Relaxed structures from a DFT study of the etch step PF3(g) → F (on 1 Al) + PF2 (on 1 Al and 1 O) (PF3 breaking its P-F bond) on bare α-Al2O3(0001)

They can include metastable forms, forms that only their symmetry keeps from distorting, and reference structures, such as a clean host or a free molecule. Many lattices were held, and may come from another functional. Learned potentials proposed many of the starting structures, and made any amorphous part.

A slab (56 Al, 3 F, 84 O and 1 P atoms), relaxed in r2SCAN+rVV10 with the first 35 atoms held:
144
Lattice="12.5758 0 0 -6.2879 10.891 0 0 0 22.5" pbc="T T F"
Al 0.001 0 6
Al 8.085 1.556 6
Al 3.594 3.112 6
Al -0.897 4.668 6
Al 7.187 6.224 6
Al 2.696 7.78 6
Al -1.796 9.335 6
O 11.002 0.59 6.137
O 1.299 1.069 6.137
O 3.871 1.453 6.137
O 6.511 2.146 6.137
O 9.383 2.625 6.137
O -0.621 3.009 6.137
O 2.019 3.702 6.137
O 4.892 4.181 6.137
O 7.464 4.565 6.137
O -2.472 5.258 6.137
O 0.401 5.737 6.137
O 2.972 6.121 6.137
O 5.612 6.814 6.137
O -4.091 7.293 6.137
O -1.519 7.677 6.137
O 1.121 8.369 6.137
O 3.994 8.848 6.137
O 6.565 9.233 6.137
O -3.37 9.925 6.137
O -0.498 10.404 6.137
O 2.074 10.789 6.137
Al 5.391 1.038 7.002
Al 0.899 2.594 7.002
Al 8.984 4.149 7.002
Al 4.492 5.705 7.002
Al 0.001 7.261 7.002
Al -4.491 8.817 7.002
Al 3.594 10.373 7.002
Al 2.694 0.52 7.282
Al 10.781 2.075 7.282
Al 6.289 3.631 7.282
Al 1.797 5.186 7.282
Al -2.694 6.741 7.281
Al 5.391 8.298 7.281
Al 0.9 9.853 7.281
O 4.278 0.062 8.283
O 6.79 0.561 8.281
O 9.595 0.932 8.278
O -0.213 1.619 8.277
O 2.302 2.116 8.279
O 5.102 2.488 8.281
O 7.868 3.173 8.282
O 10.38 3.674 8.275
O 0.614 4.046 8.278
O 3.38 4.733 8.277
O 5.893 5.228 8.279
O 8.694 5.601 8.28
O -1.112 6.287 8.28
O 1.401 6.786 8.28
O 4.205 7.157 8.28
O 6.973 7.842 8.28
O -3.09 8.339 8.281
O -0.286 8.715 8.282
O 2.482 9.398 8.28
O 4.997 9.895 8.28
O -4.776 10.264 8.277
Al 0.006 0.003 9.173
Al 8.089 1.554 9.175
Al 3.59 3.117 9.172
Al -0.897 4.665 9.172
Al 7.185 6.223 9.176
Al 2.696 7.78 9.175
Al -1.797 9.332 9.178
Al 5.389 1.039 9.568
Al 0.897 2.594 9.598
Al 8.984 4.15 9.579
Al 4.491 5.706 9.579
Al 0.002 7.259 9.579
Al -4.491 8.815 9.574
Al 3.599 10.372 9.577
O 8.379 0.105 10.472
O 11.18 0.477 10.47
O 1.118 0.961 10.458
O 3.883 1.656 10.481
O 6.677 2.026 10.483
O 9.198 2.531 10.474
O -0.623 3.226 10.455
O 2.205 3.588 10.468
O 4.706 4.089 10.473
O 7.474 4.773 10.474
O -2.301 5.147 10.474
O 0.217 5.643 10.473
O 2.984 6.326 10.478
O 5.787 6.7 10.474
O 8.3 7.202 10.479
O -1.506 7.889 10.475
O 1.296 8.256 10.475
O 3.811 8.754 10.475
O 6.584 9.437 10.481
O -3.199 9.809 10.48
O -0.684 10.321 10.487
Al 2.683 0.524 11.46
Al 10.797 2.081 11.47
Al 6.286 3.634 11.473
Al 1.792 5.174 11.476
Al -2.691 6.739 11.474
Al 5.392 8.3 11.474
Al 0.909 9.851 11.474
Al 0.004 0.019 11.749
Al 3.581 3.114 11.749
Al -0.89 4.66 11.748
Al 8.1 1.558 11.753
Al 7.185 6.222 11.755
Al 2.697 7.774 11.754
Al -1.796 9.336 11.76
O 6.984 0.443 12.615
Al 5.407 1.039 12.644
O 9.618 1.143 12.616
O -0.385 1.543 12.598
O 2.453 2.004 12.626
O 5.106 2.699 12.607
O 7.685 3.08 12.614
O -2.013 3.56 12.62
O 0.624 4.242 12.608
O 3.189 4.63 12.628
O 6.066 5.114 12.618
O 8.706 5.809 12.618
O -1.296 6.188 12.614
O 1.577 6.666 12.619
O 4.217 7.364 12.619
O 6.783 7.745 12.618
O -2.914 8.226 12.62
O -0.273 8.92 12.619
O 2.302 9.3 12.617
O 5.178 9.789 12.617
O -4.767 10.483 12.626
O -2.2 10.87 12.619
Al 8.986 4.149 12.746
Al 0.002 7.258 12.748
Al -4.493 8.816 12.705
Al 3.599 10.373 12.744
Al 4.489 5.702 12.75
Al 0.879 2.609 12.994
F 1.18 2.382 14.85
P 2.518 1.358 15.189
F 3.573 2.507 15.233
F 2.17 1.381 16.726

A slab (56 Al, 3 F, 84 O and 1 P atoms), relaxed in r2SCAN+rVV10 with the first 35 atoms held:
144
Lattice="12.5758 0 0 -6.2879 10.891 0 0 0 22.5" pbc="T T F"
Al 0.001 0 6
Al 8.085 1.556 6
Al 3.594 3.112 6
Al -0.897 4.668 6
Al 7.187 6.224 6
Al 2.696 7.78 6
Al -1.796 9.335 6
O 11.002 0.59 6.137
O 1.299 1.069 6.137
O 3.871 1.453 6.137
O 6.511 2.146 6.137
O 9.383 2.625 6.137
O -0.621 3.009 6.137
O 2.019 3.702 6.137
O 4.892 4.181 6.137
O 7.464 4.565 6.137
O -2.472 5.258 6.137
O 0.401 5.737 6.137
O 2.972 6.121 6.137
O 5.612 6.814 6.137
O -4.091 7.293 6.137
O -1.519 7.677 6.137
O 1.121 8.369 6.137
O 3.994 8.848 6.137
O 6.565 9.233 6.137
O -3.37 9.925 6.137
O -0.498 10.404 6.137
O 2.074 10.789 6.137
Al 5.391 1.038 7.002
Al 0.899 2.594 7.002
Al 8.984 4.149 7.002
Al 4.492 5.705 7.002
Al 0.001 7.261 7.002
Al -4.491 8.817 7.002
Al 3.594 10.373 7.002
Al 2.696 0.521 7.278
Al 10.78 2.076 7.285
Al 6.29 3.63 7.283
Al 1.796 5.188 7.282
Al -2.694 6.739 7.277
Al 5.388 8.298 7.279
Al 0.901 9.857 7.282
O 4.274 0.067 8.284
O 6.792 0.562 8.277
O 9.595 0.935 8.284
O -0.21 1.62 8.282
O 2.298 2.123 8.281
O 5.098 2.485 8.288
O 7.872 3.179 8.276
O 10.382 3.677 8.272
O 0.623 4.047 8.289
O 3.37 4.735 8.285
O 5.887 5.229 8.278
O 8.694 5.601 8.278
O -1.109 6.286 8.278
O 1.405 6.788 8.282
O 4.204 7.159 8.282
O 6.97 7.836 8.278
O -3.088 8.329 8.264
O -0.279 8.706 8.27
O 2.483 9.403 8.283
O 4.996 9.895 8.279
O -4.779 10.264 8.272
Al 8.083 1.565 9.18
Al 3.588 3.119 9.161
Al -0.899 4.667 9.169
Al 7.183 6.211 9.177
Al 2.696 7.787 9.181
Al -1.782 9.32 9.151
Al -6.287 10.889 9.165
Al 5.399 1.038 9.603
Al 0.891 2.607 9.615
Al 8.986 4.153 9.58
Al 4.487 5.718 9.584
Al 0.013 7.259 9.583
Al -4.504 8.784 9.553
Al 3.594 10.385 9.583
O -0.631 3.24 10.445
O -3.188 9.761 10.406
O -0.68 10.292 10.444
O 8.373 0.116 10.483
O 11.195 0.489 10.466
O 1.151 0.975 10.461
O 3.819 1.679 10.485
O 6.698 2.045 10.453
O 9.202 2.543 10.48
O 2.199 3.556 10.546
O 4.703 4.091 10.453
O 7.471 4.776 10.472
O -2.3 5.153 10.474
O 0.226 5.646 10.475
O 2.983 6.335 10.485
O 5.787 6.711 10.477
O 8.3 7.194 10.469
O -1.497 7.881 10.471
O 1.298 8.266 10.484
O 3.816 8.769 10.48
O 6.596 9.451 10.475
Al 2.724 0.404 11.272
Al 10.797 2.095 11.462
Al 6.291 3.625 11.465
Al 1.789 5.184 11.504
Al -2.69 6.75 11.469
Al 5.399 8.323 11.473
Al 0.893 9.883 11.486
Al 0.025 0.058 11.75
Al 3.622 3.163 11.731
Al -0.885 4.675 11.737
Al -1.769 9.348 11.734
Al 8.068 1.561 11.767
Al 7.189 6.233 11.755
Al 2.695 7.796 11.759
O 4.071 0.031 12.485
O 5.108 2.684 12.547
O 6.919 0.473 12.62
O 9.614 1.157 12.612
O -0.351 1.582 12.569
O 7.686 3.094 12.621
O -1.997 3.571 12.632
O 0.622 4.258 12.609
O 3.209 4.656 12.623
O 6.063 5.124 12.612
O 8.711 5.818 12.615
O -1.296 6.204 12.609
O 1.58 6.686 12.631
O 4.222 7.395 12.626
O 6.798 7.772 12.615
O -2.914 8.259 12.596
O -0.277 8.938 12.633
O 2.302 9.329 12.621
O 5.201 9.821 12.616
O -4.712 10.535 12.574
Al 8.995 4.156 12.75
Al -4.488 8.855 12.736
Al 4.499 5.736 12.778
Al 0.002 7.273 12.759
Al 3.612 10.389 12.756
Al 5.358 1.053 13.027
O 2.492 2.168 13.238
Al 0.658 2.722 13.339
F 4.671 1.263 14.676
P 2.838 1.711 14.738
F 0.705 2.598 15.027
F 3.282 3.075 15.369

A slab (56 Al, 3 F, 84 O and 1 P atoms), relaxed in r2SCAN+rVV10 with the first 35 atoms held:
144
Lattice="12.5758 0 0 -6.2879 10.891 0 0 0 22.5" pbc="T T F"
Al 0.001 0 6
Al 8.085 1.556 6
Al 3.594 3.112 6
Al -0.897 4.668 6
Al 7.187 6.224 6
Al 2.696 7.78 6
Al -1.796 9.335 6
O 11.002 0.59 6.137
O 1.299 1.069 6.137
O 3.871 1.453 6.137
O 6.511 2.146 6.137
O 9.383 2.625 6.137
O -0.621 3.009 6.137
O 2.019 3.702 6.137
O 4.892 4.181 6.137
O 7.464 4.565 6.137
O -2.472 5.258 6.137
O 0.401 5.737 6.137
O 2.972 6.121 6.137
O 5.612 6.814 6.137
O -4.091 7.293 6.137
O -1.519 7.677 6.137
O 1.121 8.369 6.137
O 3.994 8.848 6.137
O 6.565 9.233 6.137
O -3.37 9.925 6.137
O -0.498 10.404 6.137
O 2.074 10.789 6.137
Al 5.391 1.038 7.002
Al 0.899 2.594 7.002
Al 8.984 4.149 7.002
Al 4.492 5.705 7.002
Al 0.001 7.261 7.002
Al -4.491 8.817 7.002
Al 3.594 10.373 7.002
Al 2.694 0.52 7.282
Al 10.782 2.075 7.282
Al 6.289 3.631 7.281
Al 1.796 5.186 7.282
Al -2.694 6.742 7.281
Al 5.391 8.299 7.282
Al 0.9 9.854 7.281
O 4.279 0.062 8.282
O 6.79 0.562 8.281
O 9.595 0.932 8.279
O -0.214 1.619 8.277
O 2.302 2.116 8.279
O 5.102 2.489 8.282
O 7.868 3.173 8.282
O 10.38 3.674 8.276
O 0.614 4.046 8.278
O 3.381 4.734 8.277
O 5.892 5.228 8.28
O 8.694 5.6 8.279
O -1.112 6.287 8.28
O 1.402 6.786 8.28
O 4.205 7.157 8.281
O 6.972 7.841 8.279
O -3.09 8.339 8.28
O -0.287 8.715 8.283
O 2.481 9.399 8.279
O 4.995 9.896 8.279
O -4.776 10.264 8.276
Al 0.005 0.001 9.172
Al 8.089 1.554 9.176
Al 3.589 3.117 9.17
Al -0.898 4.664 9.172
Al 7.186 6.223 9.176
Al 2.696 7.781 9.176
Al -1.798 9.333 9.177
Al 5.39 1.039 9.567
Al 0.896 2.594 9.598
Al 8.984 4.149 9.579
Al 4.492 5.707 9.577
Al 0.001 7.259 9.579
Al -4.492 8.815 9.577
Al 3.599 10.373 9.578
O 8.378 0.105 10.472
O 11.179 0.479 10.472
O 1.117 0.963 10.457
O 3.884 1.656 10.481
O 6.676 2.027 10.484
O 9.197 2.531 10.475
O -0.624 3.225 10.456
O 2.206 3.589 10.466
O 4.705 4.091 10.476
O 7.474 4.772 10.475
O -2.302 5.146 10.474
O 0.216 5.643 10.473
O 2.985 6.323 10.482
O 5.786 6.699 10.476
O 8.3 7.199 10.476
O -1.506 7.888 10.476
O 1.296 8.255 10.476
O 3.809 8.754 10.474
O 6.578 9.438 10.473
O -3.195 9.81 10.474
O -0.683 10.322 10.488
Al 2.682 0.518 11.457
Al 10.797 2.08 11.472
Al 6.287 3.634 11.474
Al 1.789 5.173 11.476
Al -2.693 6.739 11.473
Al 5.393 8.303 11.473
Al 0.908 9.851 11.475
Al 0.005 0.017 11.749
Al 3.58 3.112 11.743
Al -0.891 4.659 11.747
Al 8.099 1.557 11.755
Al 7.187 6.224 11.754
Al 2.697 7.775 11.755
Al -1.798 9.335 11.759
O 6.982 0.443 12.614
Al 5.404 1.037 12.642
O 9.617 1.142 12.617
O -0.385 1.54 12.606
O 2.451 2.002 12.619
O 5.103 2.699 12.609
O 7.685 3.08 12.617
O -2.014 3.559 12.621
O 0.623 4.239 12.604
O 3.189 4.625 12.636
O 6.066 5.114 12.618
O 8.706 5.809 12.619
O -1.297 6.187 12.613
O 1.577 6.665 12.619
O 4.218 7.366 12.618
O 6.785 7.747 12.619
O -2.916 8.227 12.621
O -0.274 8.92 12.617
O 2.302 9.301 12.618
O 5.177 9.788 12.615
O -4.766 10.478 12.611
O -2.203 10.869 12.62
Al 8.986 4.149 12.746
Al 4.488 5.703 12.727
Al 0.001 7.258 12.743
Al -4.493 8.817 12.743
Al 3.6 10.372 12.749
Al 0.88 2.606 12.995
F 1.271 2.506 14.848
F 2.361 0.4 15.244
P 2.83 1.883 15.209
F 2.613 2.184 16.74

A slab (56 Al, 3 F, 84 O and 1 P atoms), relaxed in r2SCAN+rVV10 with the first 35 atoms held:
144
Lattice="12.5758 0 0 -6.2879 10.891 0 0 0 22.5" pbc="T T F"
Al 0.001 0 6
Al 8.085 1.556 6
Al 3.594 3.112 6
Al -0.897 4.668 6
Al 7.187 6.224 6
Al 2.696 7.78 6
Al -1.796 9.335 6
O 11.002 0.59 6.137
O 1.299 1.069 6.137
O 3.871 1.453 6.137
O 6.511 2.146 6.137
O 9.383 2.625 6.137
O -0.621 3.009 6.137
O 2.019 3.702 6.137
O 4.892 4.181 6.137
O 7.464 4.565 6.137
O -2.472 5.258 6.137
O 0.401 5.737 6.137
O 2.972 6.121 6.137
O 5.612 6.814 6.137
O -4.091 7.293 6.137
O -1.519 7.677 6.137
O 1.121 8.369 6.137
O 3.994 8.848 6.137
O 6.565 9.233 6.137
O -3.37 9.925 6.137
O -0.498 10.404 6.137
O 2.074 10.789 6.137
Al 5.391 1.038 7.002
Al 0.899 2.594 7.002
Al 8.984 4.149 7.002
Al 4.492 5.705 7.002
Al 0.001 7.261 7.002
Al -4.491 8.817 7.002
Al 3.594 10.373 7.002
Al 2.694 0.521 7.282
Al 10.781 2.075 7.282
Al 6.289 3.631 7.281
Al 1.797 5.186 7.282
Al -2.694 6.741 7.281
Al 5.391 8.298 7.281
Al 0.9 9.854 7.281
O 4.278 0.062 8.283
O 6.79 0.561 8.281
O 9.595 0.932 8.278
O -0.213 1.619 8.277
O 2.302 2.116 8.28
O 5.101 2.488 8.281
O 7.868 3.173 8.282
O 10.379 3.674 8.275
O 0.614 4.046 8.278
O 3.38 4.733 8.277
O 5.892 5.228 8.279
O 8.694 5.601 8.28
O -1.112 6.287 8.28
O 1.401 6.786 8.279
O 4.205 7.157 8.28
O 6.973 7.842 8.28
O -3.09 8.339 8.281
O -0.286 8.715 8.282
O 2.482 9.398 8.279
O 4.997 9.895 8.28
O -4.776 10.264 8.277
Al 0.005 0.003 9.173
Al 8.089 1.554 9.175
Al 3.59 3.118 9.173
Al -0.898 4.665 9.172
Al 7.185 6.223 9.176
Al 2.696 7.78 9.175
Al -1.797 9.332 9.177
Al 5.389 1.039 9.567
Al 0.897 2.595 9.598
Al 8.984 4.15 9.579
Al 4.491 5.706 9.579
Al 0.002 7.259 9.579
Al -4.492 8.815 9.574
Al 3.599 10.372 9.577
O 8.378 0.105 10.471
O 11.18 0.477 10.469
O 1.119 0.962 10.459
O 3.884 1.656 10.483
O 6.676 2.026 10.483
O 9.197 2.531 10.473
O -0.623 3.226 10.455
O 2.206 3.588 10.469
O 4.706 4.089 10.473
O 7.473 4.773 10.474
O -2.301 5.147 10.474
O 0.217 5.643 10.473
O 2.983 6.327 10.477
O 5.787 6.7 10.474
O 8.3 7.202 10.478
O -1.507 7.889 10.475
O 1.296 8.256 10.475
O 3.811 8.754 10.475
O 6.584 9.437 10.481
O -3.2 9.809 10.48
O -0.684 10.322 10.487
Al 2.683 0.524 11.462
Al 10.797 2.081 11.469
Al 6.286 3.635 11.473
Al 1.791 5.174 11.477
Al -2.691 6.739 11.474
Al 5.391 8.3 11.474
Al 0.909 9.85 11.474
Al 0.003 0.018 11.749
Al -0.89 4.66 11.748
Al 8.1 1.558 11.753
Al 3.581 3.115 11.75
Al 7.186 6.222 11.754
Al 2.697 7.774 11.753
Al -1.796 9.335 11.759
O 6.985 0.442 12.613
Al 5.408 1.038 12.634
O 9.618 1.143 12.615
O -0.386 1.542 12.596
O 2.452 2.006 12.629
O 5.106 2.699 12.608
O 7.685 3.081 12.614
O -2.014 3.56 12.62
O 0.623 4.242 12.608
O 3.189 4.632 12.628
O 6.066 5.115 12.619
O 8.707 5.809 12.618
O -1.296 6.188 12.614
O 1.577 6.667 12.619
O 4.217 7.364 12.619
O 6.783 7.745 12.618
O -2.914 8.226 12.62
O -0.274 8.92 12.618
O 2.301 9.3 12.617
O 5.177 9.789 12.616
O -4.768 10.484 12.628
O -2.201 10.87 12.617
Al 8.986 4.15 12.747
Al 4.49 5.703 12.75
Al 0.002 7.259 12.749
Al -4.494 8.817 12.708
Al 3.599 10.373 12.745
Al 0.877 2.609 12.992
F 1.165 2.374 14.847
P 2.525 1.38 15.191
F 3.547 2.556 15.245
F 2.166 1.385 16.725

A slab (56 Al, 3 F, 84 O and 1 P atoms), relaxed in r2SCAN+rVV10 with the first 35 atoms held:
144
Lattice="12.5758 0 0 -6.2879 10.891 0 0 0 22.5" pbc="T T F"
Al 0.001 0 6
Al 8.085 1.556 6
Al 3.594 3.112 6
Al -0.897 4.668 6
Al 7.187 6.224 6
Al 2.696 7.78 6
Al -1.796 9.335 6
O 11.002 0.59 6.137
O 1.299 1.069 6.137
O 3.871 1.453 6.137
O 6.511 2.146 6.137
O 9.383 2.625 6.137
O -0.621 3.009 6.137
O 2.019 3.702 6.137
O 4.892 4.181 6.137
O 7.464 4.565 6.137
O -2.472 5.258 6.137
O 0.401 5.737 6.137
O 2.972 6.121 6.137
O 5.612 6.814 6.137
O -4.091 7.293 6.137
O -1.519 7.677 6.137
O 1.121 8.369 6.137
O 3.994 8.848 6.137
O 6.565 9.233 6.137
O -3.37 9.925 6.137
O -0.498 10.404 6.137
O 2.074 10.789 6.137
Al 5.391 1.038 7.002
Al 0.899 2.594 7.002
Al 8.984 4.149 7.002
Al 4.492 5.705 7.002
Al 0.001 7.261 7.002
Al -4.491 8.817 7.002
Al 3.594 10.373 7.002
Al 2.695 0.52 7.282
Al 10.782 2.074 7.281
Al 6.287 3.631 7.282
Al 1.798 5.185 7.281
Al -2.694 6.743 7.281
Al 5.391 8.299 7.281
Al 0.899 9.854 7.281
O 4.278 0.063 8.28
O 6.79 0.56 8.279
O 9.592 0.936 8.282
O -0.215 1.62 8.277
O 2.301 2.116 8.277
O 5.103 2.489 8.28
O 7.871 3.174 8.282
O 10.379 3.675 8.277
O 0.614 4.046 8.277
O 3.383 4.733 8.276
O 5.896 5.229 8.282
O 8.696 5.601 8.282
O -1.115 6.283 8.283
O 1.401 6.785 8.28
O 4.206 7.157 8.28
O 6.973 7.842 8.279
O -3.089 8.339 8.281
O -0.287 8.711 8.28
O 2.48 9.399 8.281
O 4.994 9.896 8.278
O -4.776 10.264 8.275
Al 0.005 0.002 9.171
Al 8.081 1.554 9.177
Al 3.591 3.115 9.175
Al -0.895 4.66 9.171
Al 7.187 6.228 9.178
Al 2.697 7.779 9.176
Al -1.796 9.336 9.176
Al 5.387 1.039 9.579
Al 0.902 2.592 9.598
Al 8.982 4.15 9.566
Al 4.493 5.704 9.579
Al 0 7.259 9.576
Al -4.49 8.819 9.578
Al 3.596 10.372 9.576
O 8.376 0.108 10.476
O 11.176 0.476 10.468
O 1.117 0.96 10.455
O 3.881 1.661 10.477
O 6.685 2.03 10.473
O 9.203 2.546 10.491
O -0.624 3.226 10.454
O 2.206 3.595 10.459
O 4.709 4.089 10.477
O 7.482 4.769 10.484
O -2.312 5.133 10.495
O 0.213 5.643 10.473
O 2.985 6.328 10.477
O 5.788 6.7 10.476
O 8.3 7.201 10.475
O -1.506 7.881 10.479
O 1.292 8.254 10.478
O 3.808 8.756 10.475
O 6.578 9.438 10.475
O -3.196 9.811 10.478
O -0.683 10.311 10.475
Al 2.686 0.53 11.475
Al 10.802 2.071 11.464
Al 6.282 3.628 11.476
Al 1.797 5.172 11.472
Al -2.693 6.745 11.479
Al 5.393 8.304 11.473
Al 0.898 9.855 11.473
Al 0.009 0.013 11.745
Al -0.88 4.657 11.747
Al 8.087 1.554 11.757
Al 3.58 3.109 11.754
Al 7.185 6.229 11.758
Al 2.696 7.776 11.754
Al -1.799 9.341 11.754
O 6.965 0.448 12.619
O 9.614 1.144 12.615
O -0.382 1.541 12.586
O 2.462 2.008 12.618
O 5.107 2.698 12.617
O 7.682 3.079 12.614
O -1.998 3.553 12.648
O 0.631 4.23 12.6
Al 8.988 4.15 12.628
O 3.191 4.634 12.624
O 6.068 5.116 12.618
O 8.708 5.815 12.617
O -1.292 6.182 12.618
O 1.577 6.664 12.617
O 4.217 7.368 12.618
O 6.786 7.752 12.62
O -2.913 8.228 12.621
O -0.277 8.925 12.617
O 2.295 9.304 12.616
O 5.176 9.79 12.614
O -4.768 10.482 12.623
O -2.201 10.863 12.619
Al 5.388 1.039 12.744
Al 4.491 5.705 12.737
Al 0.001 7.263 12.714
Al -4.49 8.822 12.741
Al 3.597 10.373 12.737
Al 0.907 2.588 12.976
F 0.55 2.685 14.872
F 10.892 1.995 15.419
P -0.898 3.334 15.451
F -0.41 3.253 16.939
